Relaxed crystal structures

SrFe2O4 (Cmcm), relaxed in r2SCAN+U:
{"group": "Cmcm", "cell": {"a": 3.11, "b": 10.098, "c": 10.22}, "sites": [["Sr", "4c", 0, 0.391, 0.25], ["Fe", "8f", 0, 0.1368, 0.0703], ["O", "4b", 0, 0.5, 0], ["O", "4c", 0, 0.0772, 0.25], ["O", "8f", 0, 0.2342, 0.8974]]}

SrFe2O4 (P-1), relaxed in r2SCAN+U:
{"group": "P-1", "cell": {"a": 5.203, "b": 6.022, "c": 6.144, "alpha": 74.92, "beta": 81.02, "gamma": 89.61}, "sites": [["Sr", "2i", 0.1949, 0.743, 0.5001], ["Fe", "2i", 0.2553, 0.8841, 0.9769], ["Fe", "2i", 0.252, 0.3728, 0.007], ["O", "2i", 0.5476, 0.8241, 0.1774], ["O", "2i", 0.5525, 0.3278, 0.1873], ["O", "2i", 0.0484, 0.5791, 0.1865], ["O", "2i", 0.0478, 0.0735, 0.1956]]}

SrFe3O5 (Cmcm), relaxed in r2SCAN+U:
{"group": "Cmcm", "cell": {"a": 3.092, "b": 10.325, "c": 12.727}, "sites": [["Sr", "4c", 0, 0.5258, 0.25], ["Fe", "4a", 0, 0, 0], ["Fe", "8f", 0, 0.2697, 0.1073], ["O", "4c", 0, 0.2104, 0.25], ["O", "8f", 0, 0.6536, 0.0547], ["O", "8f", 0, 0.9011, 0.1296]]}

SrFe2O4 (P21/m), relaxed in r2SCAN+U:
{"group": "P2_1/m", "cell": {"a": 8.29, "b": 3.118, "c": 6.556, "beta": 85.04}, "sites": [["Sr", "2e", 0.7417, 0.75, 0.3925], ["Fe", "2e", 0.5705, 0.25, 0.8195], ["Fe", "2e", 0.8679, 0.75, 0.904], ["O", "2e", 0.6406, 0.75, 0.0095], ["O", "2e", 0.8979, 0.25, 0.129], ["O", "2e", 0.1875, 0.75, 0.2919], ["O", "2e", 0.5003, 0.25, 0.3303]]}

Sr5Fe4O10 (I4/mmm), relaxed in r2SCAN+U:
{"group": "I4/mmm", "cell": {"a": 3.953, "c": 33.749}, "sites": [["Sr", "2b", 0, 0, 0.5], ["Sr", "4e", 0, 0, 0.3963], ["Sr", "4e", 0, 0, 0.2911], ["Fe", "4e", 0, 0, 0.0514], ["Fe", "4e", 0, 0, 0.1628], ["O", "8g", 0, 0.5, 0.0515], ["O", "8g", 0, 0.5, 0.1528], ["O", "4e", 0, 0, 0.2186]]}

SrFe2O4 (P2/c), relaxed in r2SCAN+U:
{"group": "P2/c", "cell": {"a": 6.07, "b": 6.007, "c": 5.244, "beta": 104.53}, "sites": [["Sr", "2f", 0.5, 0.1982, 0.25], ["Fe", "2e", 0, 0.8742, 0.25], ["Fe", "2e", 0, 0.3797, 0.25], ["O", "4g", 0.1921, 0.8839, 0.9713], ["O", "4g", 0.1781, 0.3767, 0.9699]]}

Sr3Fe2O6 (Imm2), relaxed in r2SCAN+U:
{"group": "Imm2", "cell": {"a": 3.758, "b": 3.868, "c": 20.739}, "sites": [["Sr", "2a", 0, 0, 0], ["Sr", "2a", 0, 0, 0.1765], ["Sr", "2a", 0, 0, 0.3711], ["Fe", "2a", 0, 0, 0.5832], ["Fe", "2a", 0, 0, 0.7811], ["O", "2a", 0, 0, 0.486], ["O", "2a", 0, 0, 0.6928], ["O", "2a", 0, 0, 0.8731], ["O", "2b", 0, 0.5, 0.0896], ["O", "2b", 0, 0.5, 0.5881], ["O", "2b", 0, 0.5, 0.7821]]}
